Relaxed structures: P-3m1 SrZn2As2(10-11) on I-42d CuGaSe2(101)

3 cells of SrZn2As2(10-11) on 3 of CuGaSe2(101), with [1-10-1] along [1-3-1]; the film is strained by +3.5% and −1.8% in the plane and −0.4% along its normal. The learned potential PET-MAD placed the film on the substrate, for up to three pairs of terminations. DFT then relaxed up to 6 Å on each side of the interface, with the rest of the substrate held and the rest of the film rigid, and the same atoms of each slab alone.

The interface (42 As, 30 Cu, 30 Ga, 60 Se, 21 Sr and 42 Zn atoms), relaxed in r2SCAN+rVV10:
225
Lattice="8.3915 6.1885 0 -8.3915 6.1885 0 0 0 60.48" pbc="T T F"
Se -6.977 5.305 7.158
Se -1.382 5.305 7.158
Se 4.212 5.305 7.158
Se 1.314 2.914 8.169
Se -1.483 9.103 8.169
Se 4.111 9.103 8.169
Ga -5.987 7.027 8.346
Ga -0.393 7.027 8.346
Ga 5.201 7.027 8.346
Ga -2.809 4.657 8.943
Ga 2.785 4.657 8.943
Ga -0.012 10.845 8.943
Se -4.11 6.612 9.722
Se 1.484 6.612 9.722
Se 7.079 6.612 9.722
Cu 0.112 2.336 10.162
Cu -2.685 8.524 10.162
Cu 2.91 8.524 10.162
Se -1.396 4.105 10.86
Se 4.198 4.105 10.86
Se 1.401 10.294 10.86
Cu -5.627 5.978 11.475
Cu -0.032 5.978 11.475
Cu 5.562 5.978 11.475
Se 1.394 1.666 12.094
Se -1.404 7.855 12.094
Se 4.191 7.855 12.094
Ga -2.797 3.527 12.735
Ga 2.797 3.527 12.735
Ga 0 9.715 12.735
Se -4.217 5.39 13.358
Se 1.377 5.39 13.358
Se 6.971 5.39 13.358
Ga 0 1.065 13.982
Ga -2.797 7.253 13.982
Ga 2.797 7.253 13.982
Se -1.399 2.938 14.625
Se -4.196 9.126 14.625
Se 1.399 9.126 14.625
Cu -5.594 4.791 15.23
Cu 0 4.791 15.23
Cu 5.594 4.791 15.23
Se -6.971 6.654 15.854
Se -1.377 6.654 15.854
Se 4.217 6.654 15.854
Cu -2.797 2.329 16.477
Cu 2.797 2.329 16.477
Cu 0 8.518 16.477
Se -4.196 4.183 17.082
Se 1.399 4.183 17.082
Se -1.399 10.371 17.082
Ga -2.797 6.055 17.725
Ga 2.797 6.055 17.725
Ga 0 12.244 17.725
Se -1.42 1.73 18.349
Se -4.217 7.919 18.349
Se 1.377 7.919 18.349
Ga 0 3.593 18.972
Ga -2.797 9.782 18.972
Ga 2.797 9.782 18.972
Se -6.993 5.466 19.616
Se -1.399 5.466 19.616
Se 4.196 5.466 19.616
Cu -5.594 7.32 20.22
Cu 0 7.32 20.22
Cu 5.594 7.32 20.22
Se 1.42 2.994 20.844
Se -1.377 9.183 20.844
Se 4.217 9.183 20.844
Cu -2.797 4.858 21.468
Cu 2.797 4.858 21.468
Cu 0 11.046 21.468
Se -4.196 6.711 22.072
Se 1.399 6.711 22.072
Se 6.993 6.711 22.072
Ga 0 2.396 22.715
Ga -2.797 8.584 22.715
Ga 2.797 8.584 22.715
Se -1.42 4.259 23.339
Se 4.174 4.259 23.339
Se 1.377 10.447 23.339
Ga -5.594 6.122 23.963
Ga 0 6.122 23.963
Ga 5.594 6.122 23.963
Se 1.399 1.806 24.606
Se -1.399 7.995 24.606
Se 4.196 7.995 24.606
Cu -2.797 3.66 25.21
Cu 2.797 3.66 25.21
Cu 0 9.848 25.21
Se -4.174 5.523 25.834
Se 1.42 5.523 25.834
Se 7.014 5.523 25.834
Cu 0.015 1.174 26.448
Cu -2.78 7.37 26.477
Cu 2.763 7.407 26.46
Se -1.316 3.102 26.961
Se -4.192 9.235 27.015
Se 1.352 9.254 27.08
Ga -5.58 4.885 27.741
Ga 5.617 4.872 27.717
Ga 0.01 4.967 27.715
Se 4.318 6.845 28.201
Se -7.004 6.762 28.296
Se -1.414 6.808 28.371
Ga -2.686 2.551 28.844
Ga 2.816 2.479 28.918
Ga 0.01 8.677 29.037
Se 1.512 4.475 29.566
Se -4.193 4.245 29.678
Cu 8.07 6.216 29.789
Cu 2.672 6.565 29.768
Se -1.573 10.435 29.767
Cu -3.129 6.331 29.871
Se -1.303 1.97 30.638
Se -4.519 7.927 30.857
Se 1.387 8.126 30.893
Cu -0.013 3.934 31.255
Cu 3.64 8.729 31.412
Cu -3.316 9.87 31.458
Zn -1.867 2.149 33.074
Zn -1.913 6.319 33.189
Zn -1.694 10.52 33.197
Sr 1.902 2.165 33.364
Sr 1.671 6.325 33.39
As -0.615 4.26 33.49
As 7.919 6.355 33.511
Sr 1.719 10.403 33.464
As 4.227 4.313 33.632
As -0.699 8.373 33.571
As 4.131 8.366 33.702
As -4.251 6.255 33.802
Zn -3.138 4.224 34.638
Zn 5.404 6.322 34.592
Zn -3.075 8.373 34.659
Zn -0.03 0.122 35.949
Zn -0.01 4.259 35.972
Zn -0.119 8.383 35.991
As 1.209 2.196 36.607
As 1.191 6.335 36.614
As 1.183 10.429 36.636
Sr 3.549 4.264 36.802
Sr -4.851 6.314 36.85
Sr 3.535 8.375 36.821
As -2.407 4.226 37.012
As 5.945 6.321 37.02
As -2.493 8.38 37.089
Zn -1.176 2.176 37.758
Zn -1.176 6.302 37.758
Zn -1.176 10.428 37.758
Zn 1.643 2.218 39.113
Zn 1.643 6.343 39.113
Zn 1.643 10.469 39.113
As 2.886 4.275 39.87
As -5.505 6.338 39.87
As 2.886 8.4 39.87
Sr -3.116 4.261 40.055
Sr 5.275 6.324 40.055
Sr -3.116 8.387 40.055
As -0.724 2.181 40.241
As -0.724 6.307 40.241
As -0.724 10.432 40.241
Zn 0.514 4.239 40.998
Zn -7.877 6.302 40.998
Zn 0.514 8.365 40.998
Zn 3.334 4.281 42.353
Zn -5.058 6.343 42.353
Zn 3.334 8.406 42.353
As -3.815 4.275 43.11
As 4.576 6.338 43.11
As -3.815 8.4 43.11
Sr -1.426 2.199 43.295
Sr -1.426 6.324 43.295
Sr -1.426 10.45 43.295
As 0.966 4.244 43.48
As -7.426 6.307 43.48
As 0.966 8.37 43.48
Zn 2.204 2.176 44.237
Zn 2.204 6.302 44.237
Zn 2.204 10.428 44.237
Zn -3.368 4.281 45.593
Zn 5.024 6.343 45.593
Zn -3.368 8.406 45.593
As -2.125 2.212 46.349
As -2.125 6.338 46.349
As -2.125 10.463 46.349
Sr 0.264 4.261 46.534
Sr -8.128 6.324 46.534
Sr 0.264 8.387 46.534
As 2.656 2.181 46.72
As -5.736 4.244 46.72
As 2.656 6.307 46.72
Zn 3.894 4.239 47.477
Zn -4.497 6.302 47.477
Zn 3.894 8.365 47.477
Zn -1.678 2.218 48.832
Zn -1.678 6.343 48.832
Zn -1.678 10.469 48.832
As -0.409 4.274 49.541
As 7.983 6.337 49.541
As -0.409 8.4 49.541
Sr 1.98 2.2 49.757
Sr 1.98 6.326 49.757
Sr 1.98 10.452 49.757
As 4.365 4.262 49.968
As -4.026 6.325 49.968
As 4.365 8.387 49.968
Zn -2.754 4.267 50.706
Zn 5.638 6.33 50.706
Zn -2.754 8.393 50.706
Zn 0.264 4.264 51.934
Zn -8.128 6.326 51.934
Zn 0.264 8.389 51.934
As 1.367 2.202 52.891
As 1.367 6.328 52.891
As 1.367 10.454 52.891
Sr 3.737 4.261 53.034
Sr -4.654 6.324 53.034
Sr 3.737 8.387 53.034
As -2.314 4.26 53.204
As 6.078 6.322 53.204
As -2.314 8.385 53.204
Zn -1.03 2.197 53.325
Zn -1.03 6.323 53.325
Zn -1.03 10.449 53.325

The strained slab of P-3m1 SrZn2As2(10-11) alone (42 As, 21 Sr and 42 Zn atoms), relaxed in r2SCAN+rVV10:
105
Lattice="8.3915 6.1885 0 -8.3915 6.1885 0 0 0 33.6" pbc="T T F"
Zn -1.818 2.199 6.803
Zn -1.818 6.325 6.803
Zn -1.818 10.451 6.803
As -0.54 4.263 6.88
As 7.852 6.326 6.879
As -0.54 8.389 6.88
Sr 1.779 2.199 7.074
Sr 1.779 6.324 7.074
Sr 1.779 10.45 7.074
As 4.166 4.259 7.205
As -4.226 6.322 7.206
As 4.166 8.385 7.205
Zn -3.145 4.26 8.148
Zn 5.245 6.322 8.148
Zn -3.145 8.385 8.148
Zn -0.086 0.137 9.374
Zn -0.086 4.262 9.374
Zn -0.086 8.388 9.374
As 1.166 2.202 10.132
As 1.166 6.328 10.132
As 1.166 10.454 10.132
Sr 3.545 4.261 10.339
Sr -4.847 6.324 10.339
Sr 3.544 8.387 10.339
As -2.438 4.251 10.54
As 5.953 6.313 10.54
As -2.438 8.376 10.54
Zn -1.182 2.182 11.264
Zn -1.182 6.308 11.264
Zn -1.182 10.434 11.264
Zn 1.637 2.224 12.619
Zn 1.637 6.349 12.619
Zn 1.637 10.475 12.619
As 2.88 4.281 13.376
As -5.512 6.344 13.376
As 2.88 8.406 13.376
Sr -3.123 4.267 13.561
Sr 5.269 6.33 13.561
Sr -3.123 8.393 13.561
As -0.731 2.187 13.746
As -0.731 6.313 13.746
As -0.731 10.438 13.746
Zn 0.508 4.245 14.504
Zn -7.883 6.308 14.504
Zn 0.508 8.371 14.504
Zn 3.327 4.287 15.859
Zn -5.064 6.349 15.859
Zn 3.327 8.412 15.859
As -3.822 4.281 16.616
As 4.57 6.344 16.616
As -3.822 8.406 16.616
Sr -1.433 2.204 16.801
Sr -1.433 6.33 16.801
Sr -1.433 10.456 16.801
As 0.959 4.25 16.986
As -7.432 6.313 16.986
As 0.959 8.375 16.986
Zn 2.198 2.182 17.743
Zn 2.198 6.308 17.743
Zn 2.198 10.434 17.743
Zn -3.374 4.287 19.099
Zn 5.017 6.349 19.099
Zn -3.375 8.412 19.099
As -2.132 2.218 19.855
As -2.132 6.344 19.855
As -2.132 10.469 19.855
Sr 0.257 4.267 20.04
Sr -8.134 6.33 20.04
Sr 0.257 8.393 20.04
As 2.649 2.187 20.226
As -5.742 4.25 20.226
As 2.649 6.313 20.226
Zn 3.888 4.245 20.983
Zn -4.503 6.308 20.983
Zn 3.888 8.371 20.983
Zn -1.684 2.224 22.338
Zn -1.684 6.349 22.338
Zn -1.684 10.475 22.338
As -0.415 4.28 23.047
As 7.976 6.343 23.047
As -0.415 8.406 23.047
Sr 1.974 2.206 23.263
Sr 1.974 6.332 23.263
Sr 1.974 10.458 23.263
As 4.359 4.268 23.474
As -4.033 6.33 23.474
As 4.359 8.393 23.474
Zn -2.76 4.273 24.212
Zn 5.631 6.336 24.212
Zn -2.76 8.399 24.212
Zn 0.257 4.269 25.44
Zn -8.134 6.332 25.44
Zn 0.257 8.395 25.44
As 1.361 2.208 26.397
As 1.361 6.334 26.397
As 1.361 10.459 26.397
Sr 3.731 4.267 26.54
Sr -4.661 6.33 26.54
Sr 3.731 8.393 26.54
As -2.32 4.266 26.71
As 6.071 6.328 26.71
As -2.32 8.391 26.71
Zn -1.036 2.203 26.831
Zn -1.037 6.329 26.831
Zn -1.036 10.455 26.831

The interface (42 As, 30 Cu, 30 Ga, 60 Se, 21 Sr and 42 Zn atoms), relaxed in r2SCAN+rVV10:
225
Lattice="8.3915 6.1885 0 -8.3915 6.1885 0 0 0 60.48" pbc="T T F"
Se -1.78 1.667 7.143
Se -4.577 7.855 7.143
Se 1.018 7.855 7.143
Cu -0.081 0.382 7.833
Cu -2.878 6.571 7.833
Cu 2.717 6.571 7.833
Cu -0.322 2.949 8.428
Cu -3.119 9.137 8.428
Cu 2.475 9.137 8.428
Se -6.889 5.226 8.726
Se -1.294 5.226 8.726
Se 4.3 5.226 8.726
Ga -5.51 7.199 9.234
Ga 0.085 7.199 9.234
Ga 5.679 7.199 9.234
Se 1.42 2.841 9.979
Se -1.377 9.029 9.979
Se 4.217 9.029 9.979
Ga -2.793 4.752 10.576
Ga 2.802 4.752 10.576
Ga 0.004 10.941 10.576
Se -4.199 6.607 11.214
Se 1.395 6.607 11.214
Se 6.989 6.607 11.214
Cu -0.005 2.265 11.818
Cu -2.803 8.454 11.818
Cu 2.792 8.454 11.818
Se -1.377 4.126 12.441
Se 4.217 4.126 12.441
Se 1.42 10.314 12.441
Cu -5.594 5.989 13.065
Cu 0 5.989 13.065
Cu 5.594 5.989 13.065
Se 1.399 1.654 13.669
Se -1.399 7.842 13.669
Se 4.196 7.842 13.669
Ga -2.797 3.527 14.313
Ga 2.797 3.527 14.313
Ga 0 9.715 14.313
Se -4.217 5.39 14.936
Se 1.377 5.39 14.936
Se 6.971 5.39 14.936
Ga 0 1.065 15.56
Ga -2.797 7.253 15.56
Ga 2.797 7.253 15.56
Se -1.399 2.938 16.203
Se -4.196 9.126 16.203
Se 1.399 9.126 16.203
Cu -5.594 4.791 16.808
Cu 0 4.791 16.808
Cu 5.594 4.791 16.808
Se -6.971 6.654 17.431
Se -1.377 6.654 17.431
Se 4.217 6.654 17.431
Cu -2.797 2.329 18.055
Cu 2.797 2.329 18.055
Cu 0 8.518 18.055
Se -4.196 4.183 18.66
Se 1.399 4.183 18.66
Se -1.399 10.371 18.66
Ga -2.797 6.055 19.303
Ga 2.797 6.055 19.303
Ga 0 12.244 19.303
Se -1.42 1.73 19.927
Se -4.217 7.919 19.927
Se 1.377 7.919 19.927
Ga 0 3.593 20.55
Ga -2.797 9.782 20.55
Ga 2.797 9.782 20.55
Se -6.993 5.466 21.193
Se -1.399 5.466 21.193
Se 4.196 5.466 21.193
Cu -5.594 7.32 21.798
Cu 0 7.32 21.798
Cu 5.594 7.32 21.798
Se 1.42 2.994 22.422
Se -1.377 9.183 22.422
Se 4.217 9.183 22.422
Cu -2.797 4.858 23.045
Cu 2.797 4.858 23.045
Cu 0 11.046 23.045
Se -4.196 6.711 23.65
Se 1.399 6.711 23.65
Se 6.993 6.711 23.65
Ga 0 2.396 24.293
Ga -2.797 8.584 24.293
Ga 2.797 8.584 24.293
Se -1.42 4.259 24.917
Se 4.174 4.259 24.917
Se 1.377 10.447 24.917
Ga -5.594 6.122 25.541
Ga 0 6.122 25.541
Ga 5.594 6.122 25.541
Se 1.386 1.807 26.191
Se -1.352 7.998 26.175
Se 4.195 7.981 26.202
Cu -0.008 9.904 26.827
Cu -2.707 3.582 26.881
Cu 2.836 3.617 26.878
Se -4.128 5.5 27.329
Se 1.374 5.488 27.435
Se 7.033 5.635 27.368
Cu -0.022 1.33 28.122
Cu -2.576 7.16 28.078
Cu 2.824 7.324 28.067
Se -3.791 9.233 28.42
Se 1.397 9.163 28.62
Se -1.514 3.017 28.912
Ga -5.644 4.915 29.105
Ga 5.55 5.129 29.237
Ga 2.501 2.635 29.318
Ga -0.086 4.918 29.344
Se -6.935 6.813 29.896
Se -1.381 6.79 30.128
Se 4.045 6.808 30.075
Ga 0.017 8.757 30.634
Se -1.073 10.896 30.717
Se 1.681 4.214 30.831
Ga -3.113 2.55 30.933
Se -4.228 4.636 30.954
Zn -1.301 6.583 32.908
Sr 2.577 6.432 33.07
As 0.224 8.557 33.149
Zn -1.238 10.636 33.136
Zn -0.944 2.429 33.316
Sr 2.383 2.438 33.407
Sr -5.916 4.521 33.49
As 0.132 0.315 33.573
As 0.012 4.597 33.594
As 4.997 8.56 33.556
As 4.791 4.46 33.817
As -3.591 6.613 33.787
Zn -2.364 4.587 34.629
Zn 6.062 6.478 34.617
Zn -2.581 8.621 34.687
Zn 0.561 4.531 35.995
Zn -7.79 6.606 35.977
Zn 0.668 8.624 36.054
As 1.863 6.571 36.596
As 1.862 10.706 36.627
As 1.839 2.474 36.654
Sr -4.192 6.571 36.85
Sr 4.21 8.613 36.815
Sr 4.186 4.531 36.85
As -1.694 8.628 36.988
As -1.84 4.486 37.081
As 6.589 6.563 37.065
Zn -0.516 2.431 37.772
Zn -0.516 6.557 37.772
Zn -0.516 10.683 37.772
Zn 2.303 2.473 39.128
Zn -6.088 4.536 39.128
Zn 2.303 6.599 39.128
As 3.546 4.53 39.885
As -4.846 6.593 39.885
As 3.546 8.656 39.885
Sr -2.457 4.516 40.07
Sr 5.935 6.579 40.07
Sr -2.457 8.642 40.07
As -0.065 2.436 40.255
As -0.064 6.562 40.255
As -0.065 10.687 40.255
Zn 1.174 4.494 41.012
Zn -7.217 6.557 41.012
Zn 1.174 8.62 41.012
Zn 3.993 4.536 42.367
Zn -4.398 6.599 42.367
Zn 3.993 8.661 42.367
As -3.156 4.53 43.124
As 5.236 6.593 43.124
As -3.156 8.656 43.124
Sr -0.767 2.454 43.309
Sr -0.767 6.579 43.309
Sr -0.767 10.705 43.309
As 1.625 4.499 43.494
As -6.766 6.562 43.494
As 1.625 8.625 43.494
Zn 2.864 2.431 44.252
Zn -5.527 4.494 44.252
Zn 2.864 6.557 44.252
Zn -2.708 4.536 45.607
Zn 5.683 6.599 45.607
Zn -2.708 8.661 45.607
As -1.466 2.467 46.364
As -1.466 6.593 46.364
As -1.466 10.718 46.364
Sr 0.923 4.516 46.549
Sr -7.468 6.579 46.549
Sr 0.923 8.642 46.549
As -5.076 4.499 46.734
As 3.316 6.562 46.734
As -5.076 8.625 46.734
Zn 4.554 4.494 47.491
Zn -3.837 6.557 47.491
Zn 4.554 8.62 47.491
Zn -1.018 2.473 48.846
Zn -1.018 6.599 48.846
Zn -1.018 10.724 48.846
As 0.251 0.404 49.556
As 0.251 4.529 49.556
As 0.251 8.655 49.556
Sr 2.64 2.456 49.771
Sr -5.752 4.518 49.771
Sr 2.64 6.581 49.771
As 5.025 4.517 49.982
As -3.367 6.58 49.982
As 5.025 8.643 49.982
Zn -2.094 4.522 50.72
Zn 6.298 6.585 50.72
Zn -2.094 8.648 50.72
Zn 0.923 4.519 51.948
Zn -7.468 6.582 51.948
Zn 0.923 8.644 51.948
As 2.027 2.457 52.905
As 2.027 6.583 52.905
As 2.027 10.709 52.905
Sr 4.397 4.516 53.049
Sr -3.995 6.579 53.049
Sr 4.397 8.642 53.049
As -1.654 4.515 53.219
As 6.738 6.578 53.219
As -1.654 8.64 53.219
Zn -0.37 2.452 53.339
Zn -0.37 6.578 53.339
Zn -0.37 10.704 53.339
